Relaxed structures from a DFT study of interstitial Si at the 90° Shockley partial in Si (Fd-3m)

They can include metastable forms and reference structures, such as a clean host or a free molecule. Learned potentials proposed many of the starting structures, and made any amorphous part.

The defect in the dipole's cell (Si577, charge -1, net moment 0.9 μB), relaxed in r2SCAN:
577
Lattice="18.8602 -18.9094 0.0129 21.0645 18.9094 -0.0214 0 0 15.3992" pbc="T T T"
Si 19.639 -16.149 0.014
Si 21.827 -15.346 0.019
Si 15.058 -13.006 0.012
Si 21.735 -12.989 0.016
Si 17.281 -12.209 0.016
Si 23.92 -12.158 0.016
Si 10.539 -9.86 0.024
Si 17.253 -9.845 0.015
Si 23.895 -9.816 0.014
Si 19.479 -9.056 0.015
Si 19.511 -6.697 0.018
Si 26.122 -6.696 0.01
Si 8.263 -5.881 0.012
Si 15.065 -5.903 0.01
Si 21.737 -5.902 0.017
Si 28.335 -5.942 0.031
Si 15.167 -3.538 0.011
Si 21.841 -3.547 0.02
Si 3.688 -2.755 0.018
Si 17.437 -2.763 0.013
Si 24.069 -2.746 0.02
Si 17.739 -0.415 0.021
Si 24.309 -0.395 0.023
Si 1.1 0.4 0.026
Si 19.971 0.396 0.009
Si 26.549 0.396 0.006
Si 20.259 2.744 0.016
Si 26.948 2.735 0.023
Si 7.34 2.793 0.003
Si 13.746 2.888 0.022
Si 22.501 3.549 0.021
Si 15.957 3.594 0.013
Si 16.02 5.929 0.012
Si 22.618 5.906 0.013
Si 29.334 5.864 0.043
Si 18.23 6.701 0.007
Si 24.858 6.69 0.018
Si 31.585 6.655 0.012
Si 18.254 9.046 0.004
Si 11.643 9.063 -0.008
Si 24.894 9.054 0.007
Si 13.853 9.812 0.023
Si 20.462 9.842 0
Si 27.128 9.837 0.017
Si 20.432 12.196 -0.006
Si 27.107 12.21 0.001
Si 16.035 12.913 -0.012
Si 22.638 12.995 -0.007
Si 22.547 15.353 -0.012
Si 28.383 -3.602 0.053
Si 30.595 -2.889 0.135
Si 3.361 -0.395 0.079
Si 7.634 0.43 0.071
Si 29.252 3.479 0.068
Si 13.836 12.143 0.051
Si 13.35 0.606 0.268
Si 30.992 -0.617 0.545
Si 11.138 0.614 1.261
Si 33.27 -0.584 1.553
Si 11.724 -3.429 1.809
Si 10.579 2.866 1.764
Si 16.31 -16.149 1.927
Si 18.514 -15.347 1.937
Si 18.416 -12.991 1.938
Si 25.023 -12.956 1.926
Si 13.884 -12.264 1.936
Si 20.624 -12.199 1.939
Si 13.885 -9.871 1.931
Si 20.591 -9.843 1.937
Si 27.184 -9.816 1.912
Si 16.124 -9.07 1.942
Si 29.405 -9.097 1.93
Si 22.799 -9.041 1.94
Si 29.401 -6.777 1.94
Si 16.16 -6.695 1.946
Si 22.825 -6.691 1.941
Si 9.436 -6.634 1.935
Si 18.405 -5.914 1.944
Si 25.04 -5.907 1.935
Si 11.687 -5.827 1.873
Si 25.124 -3.555 1.943
Si 4.842 -3.531 1.947
Si 33.729 -2.869 1.884
Si 20.756 -2.755 1.945
Si 14.057 -2.707 1.915
Si 27.539 -0.418 1.941
Si 23.231 0.41 1.938
Si 37.732 0.405 1.904
Si 16.97 2.744 1.942
Si 4.076 2.763 1.933
Si 23.589 2.753 1.95
Si 32.706 3.374 1.917
Si 19.193 3.541 1.943
Si 6.227 3.611 1.907
Si 12.714 3.725 1.926
Si 32.706 5.793 1.918
Si 19.302 5.894 1.934
Si 25.972 5.896 1.947
Si 12.736 6.033 1.934
Si 14.954 6.726 1.937
Si 21.523 6.697 1.937
Si 8.341 6.771 1.866
Si 28.261 9.048 1.949
Si 14.959 9.053 1.943
Si 21.561 9.055 1.929
Si 17.16 9.831 1.93
Si 23.783 9.851 1.93
Si 17.13 12.172 1.925
Si 23.762 12.214 1.922
Si 19.318 12.982 1.917
Si 25.985 13.013 1.927
Si 19.224 15.332 1.905
Si 21.407 16.142 1.91
Si 21.098 18.502 1.919
Si 9.426 -9.034 1.95
Si 31.597 -6.019 2.009
Si 18.51 -3.552 1.95
Si 27.338 -2.78 1.968
Si 7.066 -2.704 1.958
Si 14.532 -0.38 2.014
Si 20.993 -0.401 1.954
Si 4.489 0.418 1.999
Si 16.748 0.392 1.969
Si 30.348 2.637 2.012
Si 25.867 3.529 1.962
Si 28.232 6.657 1.977
Si 31.572 -3.694 2.072
Si 6.8 -0.337 2.108
Si 29.756 0.322 2.294
Si 11.242 -0.345 3.468
Si 34.235 0.332 3.594
Si 36.559 -0.42 3.747
Si 9.469 3.685 3.699
Si 26.085 -9.067 3.845
Si 12.772 -9.038 3.849
Si 12.791 -6.639 3.828
Si 34.809 -3.599 3.839
Si 10.666 -2.651 3.758
Si 1.113 0.407 3.839
Si 26.479 0.377 3.841
Si 33.97 2.696 3.811
Si 13.688 2.778 3.834
Si 36.197 3.524 3.826
Si 9.449 6.01 3.768
Si 18.245 9.026 3.85
Si 20.422 12.19 3.842
Si 27.15 12.262 3.85
Si 16.019 12.962 3.84
Si 22.627 12.987 3.843
Si 22.529 15.343 3.834
Si 18.108 16.145 3.816
Si 19.641 -16.146 3.863
Si 21.828 -15.341 3.868
Si 15.054 -13.018 3.856
Si 21.73 -12.991 3.864
Si 17.279 -12.22 3.861
Si 23.922 -12.192 3.861
Si 10.544 -9.875 3.865
Si 17.254 -9.855 3.862
Si 23.885 -9.849 3.861
Si 19.479 -9.065 3.863
Si 19.513 -6.706 3.864
Si 26.086 -6.739 3.858
Si 28.301 -6.038 3.858
Si 15.05 -5.878 3.869
Si 21.735 -5.906 3.866
Si 8.326 -5.801 3.868
Si 28.316 -3.73 3.87
Si 21.836 -3.552 3.866
Si 15.125 -3.503 3.877
Si 8.319 -3.387 3.856
Si 3.663 -2.762 3.861
Si 17.413 -2.751 3.877
Si 24.06 -2.756 3.866
Si 3.344 -0.402 3.867
Si 17.702 -0.402 3.941
Si 24.264 -0.402 3.863
Si 13.439 0.419 3.909
Si 19.955 0.396 3.905
Si 20.261 2.744 3.871
Si 26.967 2.706 3.895
Si 7.296 2.895 3.859
Si 15.907 3.54 3.863
Si 22.502 3.551 3.87
Si 29.348 5.823 3.914
Si 15.999 5.89 3.859
Si 22.624 5.911 3.862
Si 31.601 6.629 3.856
Si 18.213 6.677 3.858
Si 24.864 6.704 3.864
Si 11.644 6.77 3.855
Si 11.639 9.089 3.861
Si 24.909 9.074 3.855
Si 13.86 9.805 3.871
Si 20.45 9.834 3.852
Si 27.148 9.875 3.863
Si 13.846 12.128 3.894
Si 30.455 -2.875 4.003
Si 29.307 3.421 3.969
Si 7.714 0.606 4.123
Si 29.886 -0.624 4.502
Si 9.915 0.608 5.127
Si 27.686 -0.607 5.565
Si 33.432 -0.431 5.641
Si 10.447 2.853 5.631
Si 11.714 -3.44 5.744
Si 37.69 0.39 5.678
Si 8.355 6.751 5.719
Si 19.222 15.342 5.744
Si 21.103 18.51 5.726
Si 16.291 -16.161 5.777
Si 18.5 -15.36 5.787
Si 18.406 -13.001 5.79
Si 25.02 -12.941 5.8
Si 13.933 -12.215 5.785
Si 20.615 -12.209 5.791
Si 20.581 -9.854 5.791
Si 13.909 -9.839 5.773
Si 27.191 -9.826 5.765
Si 9.43 -9.051 5.793
Si 16.143 -9.055 5.786
Si 22.789 -9.059 5.786
Si 29.398 -9.065 5.796
Si 16.175 -6.689 5.784
Si 22.81 -6.712 5.791
Si 29.395 -6.743 5.803
Si 9.437 -6.65 5.788
Si 31.605 -6.014 5.824
Si 18.417 -5.912 5.789
Si 25.021 -5.939 5.785
Si 11.682 -5.837 5.767
Si 18.525 -3.555 5.791
Si 25.08 -3.602 5.794
Si 4.827 -3.545 5.777
Si 27.291 -2.893 5.78
Si 20.771 -2.754 5.794
Si 33.706 -2.796 5.751
Si 7.036 -2.706 5.771
Si 14.02 -2.702 5.827
Si 21.044 -0.405 5.81
Si 4.332 0.412 5.814
Si 23.27 0.41 5.801
Si 16.955 2.739 5.795
Si 4.077 2.776 5.782
Si 23.59 2.756 5.795
Si 19.185 3.533 5.791
Si 25.859 3.538 5.796
Si 32.847 3.5 5.778
Si 6.234 3.633 5.802
Si 12.661 3.581 5.76
Si 12.703 5.927 5.768
Si 19.299 5.889 5.783
Si 25.969 5.902 5.79
Si 32.777 5.874 5.776
Si 14.921 6.678 5.781
Si 21.522 6.69 5.785
Si 28.225 6.67 5.809
Si 14.945 9.014 5.786
Si 21.559 9.048 5.775
Si 28.258 9.054 5.787
Si 17.148 9.812 5.767
Si 23.781 9.843 5.778
Si 17.125 12.157 5.751
Si 23.756 12.205 5.767
Si 19.311 12.985 5.759
Si 25.976 13.002 5.77
Si 21.409 16.148 5.754
Si 31.583 -3.691 5.862
Si 6.537 -0.371 5.88
Si 16.586 0.399 5.868
Si 30.621 2.679 5.874
Si 14.266 -0.342 5.959
Si 31.253 0.37 6.092
Si 9.819 -0.372 7.312
Si 34.523 0.361 7.546
Si 34.824 -3.641 7.646
Si 10.414 -2.681 7.599
Si 36.734 -0.418 7.64
Si 26.73 0.344 7.571
Si 9.464 3.677 7.591
Si 9.44 6 7.646
Si 19.636 -16.149 7.715
Si 21.825 -15.346 7.719
Si 15.064 -13.004 7.716
Si 21.734 -12.989 7.717
Si 17.285 -12.208 7.718
Si 23.919 -12.158 7.716
Si 10.549 -9.872 7.721
Si 17.256 -9.842 7.717
Si 23.895 -9.816 7.715
Si 12.782 -9.058 7.702
Si 19.482 -9.055 7.717
Si 26.103 -9.034 7.692
Si 12.814 -6.673 7.68
Si 19.514 -6.695 7.72
Si 26.124 -6.693 7.709
Si 8.264 -5.882 7.711
Si 15.068 -5.902 7.712
Si 21.741 -5.901 7.719
Si 28.339 -5.931 7.727
Si 28.387 -3.587 7.733
Si 8.192 -3.509 7.699
Si 15.17 -3.537 7.714
Si 21.846 -3.543 7.723
Si 3.688 -2.753 7.713
Si 17.442 -2.761 7.719
Si 24.079 -2.748 7.718
Si 17.749 -0.414 7.733
Si 24.426 -0.403 7.661
Si 1.1 0.401 7.706
Si 19.989 0.393 7.728
Si 20.261 2.742 7.718
Si 27.008 2.703 7.679
Si 34.007 2.693 7.705
Si 7.339 2.793 7.703
Si 13.744 2.888 7.723
Si 29.319 3.439 7.735
Si 22.504 3.545 7.719
Si 36.217 3.539 7.7
Si 15.954 3.596 7.715
Si 29.356 5.835 7.718
Si 16.018 5.93 7.711
Si 22.62 5.903 7.713
Si 31.608 6.634 7.706
Si 11.644 6.742 7.688
Si 18.228 6.701 7.704
Si 24.86 6.688 7.714
Si 18.254 9.046 7.694
Si 11.64 9.067 7.697
Si 24.895 9.053 7.706
Si 13.858 9.795 7.708
Si 20.459 9.845 7.696
Si 27.128 9.838 7.712
Si 13.845 12.119 7.719
Si 20.43 12.199 7.683
Si 27.107 12.211 7.699
Si 16.029 12.931 7.668
Si 22.636 12.998 7.69
Si 22.545 15.355 7.68
Si 18.118 16.127 7.668
Si 30.608 -2.871 7.821
Si 3.361 -0.394 7.769
Si 7.634 0.43 7.771
Si 13.347 0.606 7.971
Si 31.156 -0.615 8.248
Si 11.135 0.615 8.961
Si 33.361 -0.62 9.314
Si 11.723 -3.429 9.509
Si 10.577 2.866 9.464
Si 16.311 -16.151 9.643
Si 18.514 -15.347 9.643
Si 18.416 -12.991 9.642
Si 25.022 -12.955 9.627
Si 13.892 -12.261 9.643
Si 20.624 -12.197 9.641
Si 13.89 -9.869 9.634
Si 20.594 -9.841 9.639
Si 27.183 -9.814 9.614
Si 16.129 -9.067 9.644
Si 29.398 -9.085 9.636
Si 9.431 -9.043 9.646
Si 22.802 -9.037 9.641
Si 29.394 -6.762 9.647
Si 16.166 -6.691 9.648
Si 22.832 -6.687 9.643
Si 9.438 -6.639 9.632
Si 18.412 -5.909 9.647
Si 25.047 -5.901 9.637
Si 11.687 -5.828 9.573
Si 4.839 -3.531 9.644
Si 25.139 -3.549 9.644
Si 33.773 -2.912 9.592
Si 14.057 -2.707 9.615
Si 21.073 -0.401 9.649
Si 27.576 -0.429 9.605
Si 23.356 0.393 9.621
Si 37.756 0.405 9.571
Si 16.97 2.748 9.643
Si 23.614 2.745 9.632
Si 4.074 2.764 9.633
Si 32.719 3.367 9.628
Si 19.194 3.543 9.642
Si 25.893 3.506 9.621
Si 6.226 3.611 9.607
Si 12.712 3.725 9.627
Si 32.721 5.787 9.63
Si 19.301 5.897 9.632
Si 25.984 5.88 9.629
Si 12.735 6.033 9.634
Si 14.953 6.728 9.636
Si 21.523 6.698 9.634
Si 8.34 6.772 9.568
Si 28.264 9.041 9.634
Si 14.959 9.054 9.639
Si 21.559 9.057 9.625
Si 17.162 9.827 9.618
Si 23.782 9.851 9.627
Si 17.134 12.164 9.599
Si 23.76 12.214 9.619
Si 19.322 12.975 9.608
Si 25.983 13.013 9.624
Si 19.233 15.323 9.588
Si 21.412 16.142 9.602
Si 21.115 18.502 9.6
Si 31.615 -6.079 9.677
Si 31.629 -3.775 9.699
Si 18.523 -3.547 9.654
Si 27.357 -2.779 9.66
Si 7.063 -2.704 9.656
Si 20.774 -2.75 9.651
Si 14.531 -0.38 9.715
Si 4.484 0.417 9.696
Si 16.746 0.395 9.671
Si 30.368 2.652 9.715
Si 28.242 6.648 9.652
Si 6.796 -0.337 9.806
Si 29.761 0.346 9.812
Si 11.238 -0.345 11.167
Si 34.424 0.302 11.277
Si 9.468 3.685 11.398
Si 12.771 -9.036 11.549
Si 26.093 -9.049 11.548
Si 12.792 -6.638 11.528
Si 34.862 -3.663 11.521
Si 10.663 -2.651 11.457
Si 36.688 -0.448 11.454
Si 1.111 0.406 11.537
Si 33.927 2.649 11.546
Si 13.688 2.778 11.532
Si 36.175 3.52 11.537
Si 9.449 6.009 11.468
Si 18.243 9.03 11.546
Si 24.911 9.066 11.547
Si 20.422 12.188 11.54
Si 27.149 12.257 11.545
Si 16.042 12.914 11.532
Si 22.626 12.986 11.542
Si 22.527 15.342 11.533
Si 18.148 16.111 11.519
Si 19.645 -16.145 11.565
Si 21.831 -15.338 11.569
Si 15.053 -13.02 11.565
Si 21.734 -12.986 11.565
Si 17.277 -12.218 11.566
Si 23.926 -12.184 11.562
Si 10.546 -9.876 11.566
Si 17.258 -9.852 11.564
Si 23.893 -9.838 11.562
Si 19.484 -9.059 11.564
Si 19.522 -6.699 11.566
Si 26.102 -6.715 11.563
Si 28.312 -5.981 11.572
Si 15.051 -5.876 11.569
Si 21.748 -5.896 11.568
Si 8.325 -5.803 11.564
Si 28.355 -3.654 11.585
Si 15.127 -3.501 11.576
Si 21.862 -3.541 11.572
Si 8.315 -3.389 11.554
Si 30.57 -3 11.635
Si 3.662 -2.764 11.56
Si 17.417 -2.749 11.575
Si 24.094 -2.741 11.574
Si 3.342 -0.403 11.566
Si 17.721 -0.401 11.63
Si 24.376 -0.392 11.588
Si 13.434 0.42 11.606
Si 19.985 0.395 11.585
Si 26.632 0.393 11.586
Si 20.271 2.745 11.563
Si 26.963 2.736 11.583
Si 7.294 2.894 11.559
Si 15.906 3.545 11.563
Si 22.516 3.545 11.556
Si 29.266 3.472 11.633
Si 15.997 5.897 11.561
Si 22.629 5.907 11.554
Si 29.347 5.854 11.602
Si 31.606 6.631 11.564
Si 18.213 6.68 11.556
Si 24.872 6.693 11.551
Si 11.643 6.771 11.555
Si 11.638 9.091 11.56
Si 13.862 9.802 11.574
Si 20.451 9.833 11.55
Si 27.149 9.867 11.554
Si 13.853 12.122 11.594
Si 30.545 -0.702 11.728
Si 7.709 0.605 11.823
Si 32.089 0.76 12.428
Si 9.911 0.607 12.826
Si 10.447 2.852 13.33
Si 11.713 -3.439 13.442
Si 33.776 -2.909 13.442
Si 33.665 -0.585 13.365
Si 37.725 0.394 13.408
Si 8.355 6.752 13.418
Si 21.124 18.51 13.442
Si 16.292 -16.158 13.474
Si 18.502 -15.357 13.488
Si 18.41 -12.997 13.49
Si 25.021 -12.941 13.499
Si 13.911 -12.229 13.486
Si 20.621 -12.201 13.491
Si 13.901 -9.849 13.472
Si 20.591 -9.843 13.491
Si 27.193 -9.824 13.464
Si 16.137 -9.06 13.485
Si 29.399 -9.061 13.494
Si 9.426 -9.047 13.491
Si 22.801 -9.04 13.486
Si 16.173 -6.692 13.483
Si 22.833 -6.687 13.493
Si 29.398 -6.737 13.504
Si 9.435 -6.647 13.487
Si 31.613 -6.021 13.533
Si 18.416 -5.912 13.487
Si 25.049 -5.894 13.49
Si 11.681 -5.836 13.466
Si 18.527 -3.555 13.487
Si 4.825 -3.548 13.477
Si 25.147 -3.542 13.501
Si 20.773 -2.752 13.49
Si 27.375 -2.779 13.516
Si 7.034 -2.707 13.47
Si 14.018 -2.701 13.524
Si 21.053 -0.403 13.498
Si 27.684 -0.432 13.545
Si 4.325 0.411 13.518
Si 23.282 0.412 13.49
Si 16.959 2.741 13.49
Si 4.078 2.775 13.482
Si 23.587 2.76 13.494
Si 32.738 3.45 13.487
Si 19.191 3.534 13.485
Si 25.85 3.546 13.497
Si 6.235 3.633 13.502
Si 12.661 3.58 13.459
Si 12.704 5.925 13.465
Si 19.3 5.892 13.481
Si 25.965 5.907 13.489
Si 32.745 5.856 13.501
Si 14.92 6.685 13.486
Si 21.525 6.688 13.48
Si 28.22 6.677 13.511
Si 14.942 9.024 13.496
Si 21.56 9.047 13.474
Si 28.254 9.057 13.488
Si 17.151 9.804 13.473
Si 23.783 9.838 13.474
Si 17.132 12.144 13.462
Si 23.756 12.202 13.466
Si 19.317 12.973 13.467
Si 25.976 12.997 13.469
Si 19.234 15.327 13.46
Si 21.416 16.145 13.461
Si 31.614 -3.702 13.583
Si 6.533 -0.373 13.582
Si 16.589 0.4 13.554
Si 30.426 2.653 13.556
Si 14.268 -0.341 13.652
Si 29.962 0.298 13.894
Si 9.819 -0.373 15.012
Si 10.414 -2.681 15.299
Si 34.545 0.378 15.274
Si 9.465 3.676 15.29
Si 9.441 6 15.345
Si 12.776 -9.058 15.399
Si 26.102 -9.035 15.39
Si 12.812 -6.674 15.377
Si 34.837 -3.667 15.384
Si 8.191 -3.508 15.399
Si 36.747 -0.418 15.363
Si 33.98 2.695 15.386
Si 36.199 3.539 15.385
Si 11.646 6.739 15.385
Si 18.122 16.125 15.379
